Relaxed structures from a DFT study of an adatom of S on free-standing monolayer MoS2 (2H) under 4% biaxial tension

They can include metastable forms and reference structures, such as a clean host or a free molecule. Learned potentials proposed many of the starting structures, and made any amorphous part.

A slab (Mo36S73), relaxed in r2SCAN+rVV10:
109
Lattice="19.7951 0 0 -9.8976 17.1431 0 0 0 19" pbc="T T F"
S 3.325 1.919 7.481
S 6.627 1.912 7.452
S 9.921 1.914 7.465
S 13.224 1.915 7.521
S 14.865 4.745 7.54
S 1.652 4.79 7.48
S 4.971 4.781 7.451
S 8.276 4.777 7.462
S 11.572 4.771 7.494
S -3.306 7.602 7.517
S -0.017 7.609 7.489
S 3.295 7.628 7.456
S 6.619 7.633 7.465
S 9.919 7.634 7.494
S 13.203 7.621 7.515
S -4.966 10.477 7.517
S -1.669 10.464 7.489
S 1.631 10.468 7.468
S 4.935 10.468 7.469
S 8.272 10.493 7.52
S 11.543 10.499 7.54
S -3.316 13.322 7.489
S -0.015 13.32 7.468
S 3.288 13.326 7.494
S -4.922 16.176 7.48
S -1.642 16.181 7.456
S 1.637 16.181 7.469
S 0.017 1.892 7.622
S 16.516 1.854 7.631
S -1.653 4.718 7.562
S 6.589 13.331 7.569
S -6.637 13.351 7.562
S 9.864 13.374 7.631
S -8.249 16.21 7.622
S 4.944 16.182 7.569
S 8.304 16.221 7.927
Mo 3.391 0.017 9.023
Mo 6.63 0.005 8.977
Mo 9.889 -0.001 8.978
Mo 1.711 2.926 9.023
Mo 4.99 2.88 8.973
Mo 8.268 2.866 8.974
Mo 11.55 2.864 9.008
Mo 0.011 5.726 9.027
Mo 3.32 5.737 8.977
Mo 6.617 5.725 8.974
Mo 9.911 5.721 9
Mo 13.204 5.716 9.034
Mo -4.947 8.571 9.035
Mo -1.653 8.568 9.017
Mo 1.644 8.569 8.989
Mo 4.945 8.563 8.978
Mo 8.256 8.568 9.008
Mo 11.553 8.574 9.034
Mo -3.302 11.425 9.017
Mo -0.013 11.42 8.993
Mo 3.274 11.408 8.994
Mo 6.563 11.378 9.023
Mo -4.932 14.287 9.027
Mo -1.653 14.28 8.989
Mo 1.621 14.272 8.994
Mo 3.239 17.136 9.023
Mo -1.628 2.862 9.14
Mo 14.849 2.859 9.082
Mo -3.296 5.715 9.057
Mo -6.596 11.429 9.057
Mo 9.902 11.427 9.082
Mo -8.232 14.3 9.14
Mo 4.893 14.252 9.059
Mo 8.161 14.176 9.206
Mo 6.461 17.12 9.207
Mo 0.191 0.108 9.281
S 6.63 1.918 10.49
S 9.891 1.905 10.503
S 3.385 1.953 10.52
S 1.704 4.825 10.529
S 4.978 4.781 10.49
S 8.255 4.765 10.499
S 11.54 4.763 10.532
S 0.01 7.633 10.53
S 3.306 7.623 10.5
S 6.596 7.611 10.503
S 9.896 7.61 10.532
S 4.907 10.427 10.518
S -1.648 10.476 10.528
S 1.632 10.463 10.511
S -3.281 13.333 10.53
S -0.019 13.323 10.511
S 3.232 13.293 10.535
S -4.865 16.204 10.529
S -1.641 16.192 10.5
S 1.587 16.177 10.518
S 13.157 1.905 10.553
S 0.15 2.104 10.633
S -1.633 4.807 10.591
S 14.838 4.778 10.577
S -3.294 7.631 10.555
S 13.199 7.619 10.552
S 8.229 10.439 10.552
S -4.934 10.473 10.555
S 11.558 10.459 10.577
S 6.467 13.165 10.607
S -6.55 13.323 10.591
S -7.999 16.219 10.633
S 4.739 16.159 10.607
S 16.471 1.925 10.653
S 9.903 13.3 10.653
S 7.52 15.769 11.008
S 9.186 16.727 11.549

A slab (Mo36S73), relaxed in HSE06:
109
Lattice="19.6581 0 0 -9.829 17.0244 0 0 0 19" pbc="T T F"
S 0.006 1.91 7.049
S 16.376 1.91 7.049
S 6.54 13.227 7.048
S 9.842 13.227 7.049
S -8.171 16.074 7.048
S 4.896 16.075 7.048
S 3.279 1.893 7.061
S 6.554 1.891 7.061
S 9.828 1.891 7.061
S 13.103 1.893 7.061
S -1.638 4.731 7.064
S 1.64 4.735 7.06
S 4.915 4.73 7.061
S 8.191 4.729 7.061
S 11.467 4.73 7.061
S 14.743 4.735 7.06
S -3.276 7.568 7.064
S 0 7.568 7.064
S 3.275 7.567 7.063
S 6.552 7.565 7.061
S 9.83 7.565 7.061
S 13.107 7.567 7.063
S -4.913 10.403 7.064
S -1.638 10.404 7.065
S 1.637 10.403 7.064
S 4.91 10.4 7.06
S 8.191 10.401 7.061
S 11.472 10.4 7.061
S -6.551 13.24 7.064
S -3.275 13.24 7.063
S -0.001 13.24 7.063
S 3.274 13.24 7.063
S -4.908 16.076 7.06
S -1.638 16.077 7.062
S 1.632 16.076 7.06
S 8.191 16.078 7.086
Mo 0.036 0.02 8.552
Mo 6.554 0 8.571
Mo 9.828 0 8.571
Mo 16.346 0.02 8.552
Mo -1.638 2.835 8.569
Mo 1.638 2.844 8.568
Mo 4.917 2.838 8.57
Mo 8.191 2.837 8.57
Mo 11.466 2.838 8.57
Mo 14.744 2.844 8.568
Mo -3.277 5.676 8.572
Mo 0.002 5.676 8.572
Mo 3.277 5.676 8.571
Mo 6.553 5.675 8.57
Mo 9.829 5.675 8.57
Mo 13.105 5.676 8.571
Mo -4.914 8.512 8.573
Mo -1.638 8.512 8.574
Mo 1.638 8.512 8.573
Mo 4.914 8.511 8.571
Mo 8.191 8.51 8.57
Mo 11.468 8.511 8.571
Mo -6.552 11.348 8.573
Mo -3.276 11.349 8.574
Mo 0 11.349 8.574
Mo 3.276 11.348 8.572
Mo 6.547 11.346 8.568
Mo 9.835 11.346 8.568
Mo 8.191 14.146 8.552
Mo -8.192 14.188 8.568
Mo -4.912 14.187 8.572
Mo -1.638 14.186 8.573
Mo 1.636 14.187 8.572
Mo 4.916 14.188 8.568
Mo -6.546 17.02 8.568
Mo 3.271 17.02 8.568
S 8.191 16.079 10.026
S 0.008 1.891 10.076
S 3.278 1.892 10.077
S 6.553 1.892 10.08
S 9.829 1.892 10.08
S 13.104 1.892 10.077
S 16.374 1.891 10.076
S -1.638 4.726 10.08
S 1.64 4.731 10.082
S 4.915 4.729 10.08
S 8.191 4.729 10.08
S 11.467 4.729 10.08
S 14.742 4.731 10.081
S -3.276 7.566 10.084
S 0 7.566 10.084
S 3.277 7.566 10.082
S 6.553 7.566 10.08
S 9.829 7.566 10.081
S 13.105 7.566 10.082
S -4.914 10.404 10.084
S -1.638 10.404 10.084
S 1.639 10.404 10.083
S 4.913 10.401 10.081
S 8.191 10.403 10.077
S 11.469 10.401 10.082
S -6.555 13.243 10.08
S -3.276 13.241 10.083
S 0 13.241 10.083
S 3.279 13.243 10.08
S 6.556 13.235 10.075
S 9.825 13.235 10.076
S -8.187 16.085 10.076
S -4.911 16.078 10.081
S -1.638 16.079 10.082
S 1.635 16.078 10.081
S 4.911 16.085 10.076
S 8.191 16.079 11.952

A slab (Mo36S73, charge -1, net moment 1 μB), relaxed in r2SCAN+rVV10:
109
Lattice="19.7951 0 0 -9.8976 17.1431 0 0 0 19" pbc="T T F"
S 3.323 1.922 7.489
S 6.627 1.912 7.455
S 9.923 1.914 7.469
S 13.226 1.916 7.529
S 14.867 4.743 7.548
S 1.651 4.793 7.483
S 4.971 4.781 7.455
S 8.277 4.778 7.465
S 11.573 4.771 7.499
S -3.307 7.599 7.523
S -0.019 7.608 7.494
S 3.292 7.629 7.457
S 6.618 7.633 7.469
S 9.921 7.635 7.499
S 13.204 7.621 7.521
S -4.965 10.476 7.524
S -1.67 10.462 7.492
S 1.629 10.467 7.472
S 4.931 10.466 7.472
S 8.268 10.495 7.528
S 11.542 10.5 7.549
S -3.315 13.319 7.494
S -0.016 13.318 7.472
S 3.284 13.326 7.5
S -4.92 16.176 7.488
S -1.641 16.181 7.46
S 1.638 16.18 7.474
S 0.019 1.896 7.632
S 16.518 1.85 7.644
S -1.654 4.716 7.572
S 6.582 13.327 7.58
S -6.633 13.35 7.57
S 9.866 13.377 7.644
S -8.245 16.213 7.634
S 4.946 16.181 7.58
S 8.312 16.223 7.961
Mo 3.395 0.023 9.03
Mo 6.632 0.005 8.979
Mo 9.891 0 8.98
Mo 1.713 2.935 9.029
Mo 4.991 2.881 8.975
Mo 8.268 2.866 8.975
Mo 11.55 2.864 9.012
Mo 0.012 5.727 9.031
Mo 3.32 5.74 8.977
Mo 6.617 5.725 8.974
Mo 9.911 5.721 9.002
Mo 13.204 5.715 9.039
Mo -4.946 8.569 9.038
Mo -1.654 8.568 9.02
Mo 1.642 8.568 8.99
Mo 4.94 8.561 8.979
Mo 8.256 8.568 9.011
Mo 11.554 8.573 9.038
Mo -3.3 11.423 9.019
Mo -0.015 11.419 8.994
Mo 3.271 11.406 8.996
Mo 6.554 11.371 9.028
Mo -4.928 14.283 9.032
Mo -1.653 14.279 8.99
Mo 1.617 14.271 8.996
Mo 3.237 17.137 9.028
Mo -1.626 2.861 9.15
Mo 14.848 2.861 9.09
Mo -3.297 5.715 9.063
Mo -6.593 11.43 9.062
Mo 9.899 11.427 9.088
Mo 4.886 14.249 9.066
Mo -8.219 14.302 9.147
Mo 8.15 14.163 9.217
Mo 6.457 17.121 9.22
Mo 0.208 0.125 9.297
S 6.632 1.919 10.489
S 9.891 1.905 10.503
S 3.386 1.959 10.523
S 1.706 4.832 10.532
S 4.979 4.783 10.488
S 8.254 4.765 10.498
S 11.539 4.763 10.533
S 0.01 7.634 10.531
S 3.303 7.624 10.5
S 6.594 7.61 10.501
S 9.896 7.61 10.532
S 4.9 10.422 10.519
S -1.648 10.475 10.528
S 1.629 10.461 10.51
S -3.278 13.33 10.531
S -0.021 13.321 10.511
S 3.224 13.291 10.537
S -4.86 16.204 10.529
S -1.64 16.193 10.499
S 1.585 16.175 10.518
S 13.155 1.906 10.556
S 0.156 2.116 10.643
S -1.633 4.81 10.595
S 14.838 4.779 10.581
S -3.293 7.631 10.557
S 13.199 7.619 10.554
S 8.225 10.439 10.554
S -4.931 10.472 10.556
S 11.558 10.458 10.578
S 6.454 13.157 10.611
S -6.543 13.321 10.596
S -7.99 16.22 10.641
S 4.735 16.159 10.613
S 16.47 1.925 10.661
S 9.908 13.302 10.654
S 7.516 15.762 11.017
S 9.186 16.721 11.545

A slab (Mo36S73, charge -1, net moment 1 μB), relaxed in r2SCAN+rVV10:
109
Lattice="19.7951 0 0 -9.8976 17.1431 0 0 0 19" pbc="T T F"
S 0.006 1.924 7.044
S 16.491 1.923 7.042
S 6.584 13.317 7.041
S 9.913 13.318 7.042
S -8.229 16.184 7.044
S 4.93 16.186 7.042
S 3.3 1.906 7.057
S 6.599 1.904 7.057
S 9.897 1.905 7.057
S 13.194 1.906 7.056
S -1.65 4.764 7.059
S 1.651 4.767 7.056
S 4.95 4.763 7.057
S 8.247 4.761 7.057
S 11.547 4.762 7.057
S 14.846 4.768 7.055
S -3.299 7.619 7.059
S 0 7.621 7.059
S 3.297 7.62 7.058
S 6.598 7.617 7.056
S 9.899 7.618 7.056
S 13.198 7.619 7.058
S -4.946 10.476 7.059
S -1.65 10.476 7.06
S 1.648 10.475 7.059
S 4.943 10.471 7.055
S 8.247 10.473 7.055
S 11.552 10.471 7.056
S -6.596 13.332 7.058
S -3.297 13.331 7.059
S 0 13.333 7.059
S 3.296 13.332 7.059
S -4.942 16.189 7.056
S -1.65 16.19 7.058
S 1.644 16.188 7.055
S 8.248 16.19 7.083
Mo 16.457 0.022 8.55
Mo 8.247 14.239 8.549
Mo 0.038 0.022 8.552
Mo 6.6 0 8.573
Mo 9.897 0 8.573
Mo 1.649 2.864 8.57
Mo 4.951 2.858 8.572
Mo 8.248 2.857 8.572
Mo 11.546 2.857 8.571
Mo 14.847 2.864 8.569
Mo 18.145 2.855 8.57
Mo -3.3 5.716 8.573
Mo 0.001 5.716 8.574
Mo 3.3 5.716 8.573
Mo 6.599 5.714 8.572
Mo 9.898 5.713 8.572
Mo 13.196 5.715 8.572
Mo -4.948 8.571 8.574
Mo -1.65 8.572 8.575
Mo 1.649 8.572 8.575
Mo 4.948 8.57 8.573
Mo 8.248 8.569 8.571
Mo 11.548 8.569 8.572
Mo -6.597 11.427 8.573
Mo -3.299 11.428 8.575
Mo 0 11.429 8.575
Mo 3.298 11.426 8.573
Mo 6.591 11.424 8.567
Mo 9.903 11.425 8.568
Mo -8.249 14.285 8.569
Mo -4.946 14.285 8.573
Mo -1.649 14.285 8.575
Mo 1.648 14.286 8.573
Mo 4.95 14.286 8.568
Mo -6.593 17.139 8.57
Mo 3.293 17.139 8.569
S 8.246 16.186 10.027
S 0.007 1.905 10.083
S 3.3 1.905 10.084
S 6.599 1.904 10.088
S 9.899 1.905 10.088
S 13.195 1.905 10.083
S 16.489 1.902 10.082
S -1.651 4.759 10.087
S 1.651 4.764 10.089
S 4.95 4.762 10.088
S 8.248 4.762 10.088
S 11.547 4.761 10.087
S 14.846 4.764 10.088
S -3.299 7.618 10.09
S 0 7.619 10.09
S 3.299 7.619 10.089
S 6.599 7.617 10.088
S 9.898 7.619 10.087
S 13.196 7.619 10.088
S -4.948 10.476 10.09
S -1.65 10.476 10.091
S 1.649 10.476 10.09
S 4.948 10.474 10.088
S 8.247 10.475 10.083
S 11.548 10.473 10.087
S -6.601 13.335 10.087
S -3.299 13.332 10.09
S 0.001 13.334 10.091
S 3.302 13.335 10.086
S 6.602 13.326 10.08
S 9.893 13.328 10.081
S -8.245 16.195 10.082
S -4.945 16.19 10.088
S -1.65 16.191 10.089
S 1.648 16.19 10.088
S 4.948 16.197 10.081
S 8.239 16.183 11.959

A slab (Mo36S73, charge -2, net moment 2 μB), relaxed in r2SCAN+rVV10:
109
Lattice="19.7951 0 0 -9.8976 17.1431 0 0 0 19" pbc="T T F"
S 3.329 1.922 7.498
S 6.63 1.915 7.462
S 9.924 1.915 7.475
S 13.226 1.913 7.535
S 1.654 4.798 7.492
S 4.973 4.783 7.462
S 8.279 4.779 7.471
S 11.575 4.773 7.506
S -3.305 7.603 7.53
S -0.018 7.613 7.5
S 3.295 7.631 7.464
S 6.621 7.635 7.475
S 9.922 7.637 7.506
S 13.205 7.623 7.527
S -4.965 10.478 7.53
S -1.67 10.464 7.498
S 1.628 10.468 7.478
S 4.93 10.467 7.479
S 8.27 10.496 7.535
S -3.313 13.32 7.5
S -0.018 13.318 7.478
S 3.281 13.322 7.506
S -4.915 16.176 7.492
S -1.641 16.18 7.464
S 1.633 16.178 7.479
S 0.027 1.903 7.641
S -1.649 4.723 7.578
S 14.868 4.745 7.555
S 11.543 10.502 7.555
S 6.579 13.327 7.588
S -6.631 13.352 7.578
S -8.235 16.214 7.641
S 4.934 16.176 7.588
S 16.523 1.852 7.654
S 9.866 13.382 7.654
S 8.319 16.231 7.996
Mo 3.406 0.02 9.036
Mo 6.636 0.005 8.982
Mo 1.72 2.939 9.036
Mo 4.995 2.883 8.98
Mo 8.27 2.869 8.979
Mo 11.552 2.865 9.016
Mo 0.012 5.735 9.036
Mo 3.323 5.743 8.982
Mo 6.62 5.727 8.979
Mo 9.913 5.723 9.007
Mo 13.206 5.719 9.043
Mo -4.946 8.572 9.042
Mo -1.653 8.572 9.024
Mo 1.643 8.571 8.994
Mo 4.943 8.563 8.983
Mo 8.258 8.57 9.016
Mo 11.556 8.576 9.042
Mo -3.3 11.424 9.024
Mo -0.016 11.419 8.999
Mo 3.269 11.405 9.001
Mo 6.555 11.37 9.033
Mo -4.924 14.285 9.036
Mo -1.653 14.28 8.994
Mo 1.615 14.27 9.001
Mo -0.01 17.141 8.983
Mo 3.227 17.134 9.033
Mo 14.847 2.86 9.093
Mo -3.293 5.718 9.067
Mo -6.591 11.431 9.067
Mo 9.901 11.426 9.093
Mo 4.879 14.245 9.073
Mo -1.614 2.874 9.154
Mo 8.146 14.156 9.226
Mo -8.215 14.307 9.154
Mo 6.436 17.119 9.226
Mo 0.237 0.136 9.308
S 6.635 1.92 10.491
S 9.892 1.905 10.504
S 3.392 1.958 10.526
S 1.709 4.839 10.534
S 4.981 4.785 10.491
S 8.257 4.767 10.501
S 11.542 4.765 10.535
S 0.01 7.64 10.534
S 3.306 7.626 10.502
S 6.597 7.613 10.504
S 9.898 7.612 10.535
S 4.899 10.422 10.521
S -1.648 10.477 10.532
S 1.628 10.461 10.513
S -3.276 13.331 10.534
S -0.023 13.321 10.513
S 3.219 13.287 10.541
S -4.852 16.203 10.533
S -1.639 16.192 10.502
S 1.578 16.174 10.521
S 13.156 1.904 10.557
S 0.162 2.127 10.649
S -1.629 4.818 10.598
S 14.839 4.78 10.581
S -3.292 7.635 10.559
S 13.201 7.621 10.556
S 8.227 10.44 10.557
S -4.931 10.473 10.559
S 11.56 10.46 10.581
S 6.452 13.154 10.617
S -6.539 13.322 10.598
S -7.974 16.218 10.649
S 4.721 16.152 10.617
S 16.476 1.93 10.657
S 9.91 13.303 10.657
S 7.513 15.765 11.017
S 9.186 16.731 11.538

A slab (Mo36S73, charge -2), relaxed in r2SCAN+rVV10:
109
Lattice="19.7951 0 0 -9.8976 17.1431 0 0 0 19" pbc="T T F"
S 0.006 1.923 7.042
S 16.492 1.922 7.042
S 6.584 13.319 7.04
S 9.91 13.319 7.04
S -8.23 16.186 7.042
S 4.931 16.187 7.042
S 3.301 1.906 7.052
S 6.6 1.904 7.051
S 9.897 1.904 7.051
S 13.195 1.905 7.052
S -1.649 4.764 7.055
S 1.651 4.768 7.051
S 4.95 4.763 7.051
S 8.248 4.761 7.051
S 11.547 4.762 7.052
S 14.846 4.768 7.051
S -3.299 7.621 7.054
S -0.001 7.621 7.053
S 3.298 7.619 7.052
S 6.598 7.617 7.051
S 9.898 7.618 7.051
S 13.198 7.62 7.053
S -4.947 10.476 7.053
S -1.65 10.476 7.054
S 1.647 10.475 7.053
S 4.943 10.471 7.05
S 8.248 10.473 7.051
S 11.551 10.472 7.051
S -6.597 13.332 7.054
S -3.298 13.332 7.053
S -0.001 13.332 7.053
S 3.296 13.332 7.054
S -4.942 16.188 7.051
S -1.649 16.189 7.052
S 1.644 16.188 7.051
S 8.249 16.19 7.088
Mo 8.247 14.237 8.549
Mo 0.042 0.024 8.552
Mo 6.601 0 8.565
Mo 9.896 0 8.565
Mo 16.456 0.023 8.55
Mo -1.649 2.856 8.565
Mo 1.651 2.865 8.563
Mo 4.951 2.858 8.564
Mo 8.248 2.857 8.565
Mo 11.546 2.858 8.564
Mo 14.846 2.864 8.563
Mo -3.299 5.717 8.566
Mo 0.001 5.717 8.566
Mo 3.301 5.716 8.565
Mo 6.599 5.714 8.564
Mo 9.898 5.714 8.564
Mo 13.196 5.716 8.565
Mo -4.948 8.572 8.566
Mo -1.65 8.572 8.567
Mo 1.649 8.571 8.567
Mo 4.948 8.569 8.565
Mo 8.248 8.568 8.563
Mo 11.548 8.57 8.565
Mo -6.597 11.427 8.566
Mo -3.299 11.428 8.567
Mo -0.001 11.428 8.567
Mo 3.297 11.426 8.566
Mo 6.591 11.423 8.561
Mo 9.902 11.424 8.562
Mo -4.947 14.285 8.566
Mo -1.65 14.285 8.567
Mo 1.647 14.285 8.566
Mo 4.949 14.285 8.563
Mo 11.546 14.285 8.564
Mo -6.591 17.139 8.563
Mo 3.292 17.139 8.563
S 8.248 16.187 10.021
S 0.008 1.908 10.076
S 3.302 1.905 10.075
S 6.599 1.905 10.078
S 9.897 1.905 10.078
S 13.195 1.905 10.074
S 16.489 1.907 10.075
S -1.649 4.761 10.078
S 1.652 4.766 10.079
S 4.95 4.762 10.078
S 8.248 4.761 10.078
S 11.547 4.762 10.077
S 14.845 4.765 10.078
S -3.299 7.62 10.08
S 0 7.62 10.08
S 3.299 7.619 10.079
S 6.599 7.618 10.078
S 9.897 7.618 10.077
S 13.197 7.619 10.078
S -4.949 10.476 10.08
S -1.65 10.476 10.08
S 1.649 10.476 10.08
S 4.946 10.473 10.078
S 8.247 10.473 10.074
S 11.549 10.473 10.078
S -6.6 13.334 10.077
S -3.299 13.333 10.08
S -0.001 13.333 10.08
S 3.3 13.333 10.077
S 6.599 13.324 10.073
S 9.894 13.325 10.075
S -8.241 16.195 10.075
S -4.944 16.19 10.078
S -1.649 16.19 10.079
S 1.646 16.19 10.079
S 4.943 16.195 10.074
S 8.246 16.187 11.96

A slab (Mo36S73), relaxed in rev-vdW-DF2:
109
Lattice="19.7809 0 0 -9.8905 17.1308 0 0 0 19" pbc="T T F"
S 0.006 1.924 7.024
S 3.3 1.905 7.039
S 6.595 1.903 7.04
S 9.89 1.903 7.04
S 13.185 1.905 7.039
S 16.479 1.924 7.023
S -1.648 4.762 7.041
S 1.65 4.766 7.039
S 4.946 4.76 7.04
S 8.242 4.758 7.04
S 11.539 4.76 7.04
S 14.834 4.765 7.038
S -3.297 7.615 7.043
S -0.001 7.615 7.043
S 3.295 7.614 7.042
S 6.593 7.612 7.04
S 9.891 7.612 7.039
S 13.188 7.614 7.041
S -4.944 10.468 7.043
S -1.648 10.469 7.044
S 1.646 10.469 7.043
S 4.94 10.464 7.039
S 8.242 10.465 7.038
S 11.544 10.464 7.038
S -6.591 13.322 7.042
S -3.295 13.323 7.043
S -0.001 13.323 7.043
S 3.294 13.322 7.042
S 6.578 13.308 7.022
S 9.906 13.308 7.023
S -8.221 16.173 7.023
S -4.939 16.177 7.039
S -1.648 16.177 7.042
S 1.642 16.177 7.039
S 4.925 16.174 7.024
S 8.243 16.179 7.06
Mo 0.039 0.023 8.543
Mo 16.446 0.023 8.542
Mo 8.242 14.23 8.542
Mo 6.595 0 8.57
Mo 9.889 0 8.57
Mo -1.648 2.854 8.565
Mo 1.649 2.862 8.565
Mo 4.947 2.856 8.568
Mo 8.242 2.855 8.569
Mo 11.538 2.856 8.567
Mo 14.836 2.862 8.564
Mo -3.298 5.712 8.57
Mo 0.001 5.712 8.57
Mo 3.298 5.711 8.57
Mo 6.594 5.71 8.569
Mo 9.891 5.71 8.569
Mo 13.187 5.711 8.569
Mo -4.945 8.566 8.571
Mo -1.649 8.565 8.572
Mo 1.648 8.566 8.572
Mo 4.945 8.564 8.569
Mo 8.242 8.563 8.567
Mo 11.539 8.564 8.569
Mo -6.593 11.418 8.57
Mo -3.297 11.421 8.573
Mo 0 11.421 8.573
Mo 3.296 11.419 8.57
Mo 6.588 11.417 8.564
Mo 9.896 11.416 8.564
Mo -8.244 14.276 8.564
Mo -4.944 14.275 8.57
Mo -1.648 14.275 8.572
Mo 1.647 14.276 8.57
Mo 4.947 14.276 8.564
Mo -6.588 17.128 8.565
Mo 3.291 17.127 8.565
S 8.242 16.177 10.033
S 0.007 1.901 10.091
S 3.298 1.904 10.094
S 6.594 1.904 10.098
S 9.891 1.904 10.098
S 13.187 1.904 10.093
S 16.478 1.901 10.09
S -1.648 4.755 10.096
S 1.65 4.761 10.098
S 4.946 4.758 10.098
S 8.242 4.758 10.097
S 11.538 4.758 10.097
S 14.834 4.761 10.098
S -3.297 7.613 10.101
S 0 7.614 10.101
S 3.297 7.614 10.099
S 6.594 7.613 10.097
S 9.89 7.613 10.097
S 13.186 7.614 10.099
S -4.946 10.469 10.101
S -1.649 10.469 10.101
S 1.649 10.469 10.101
S 4.945 10.467 10.098
S 8.242 10.468 10.093
S 11.539 10.466 10.098
S -6.597 13.326 10.096
S -3.297 13.324 10.101
S 0.001 13.324 10.101
S 3.301 13.326 10.096
S 6.599 13.319 10.089
S 9.884 13.319 10.089
S -8.241 16.186 10.09
S -4.943 16.179 10.098
S -1.648 16.18 10.099
S 1.647 16.179 10.098
S 4.945 16.186 10.089
S 8.241 16.177 11.978
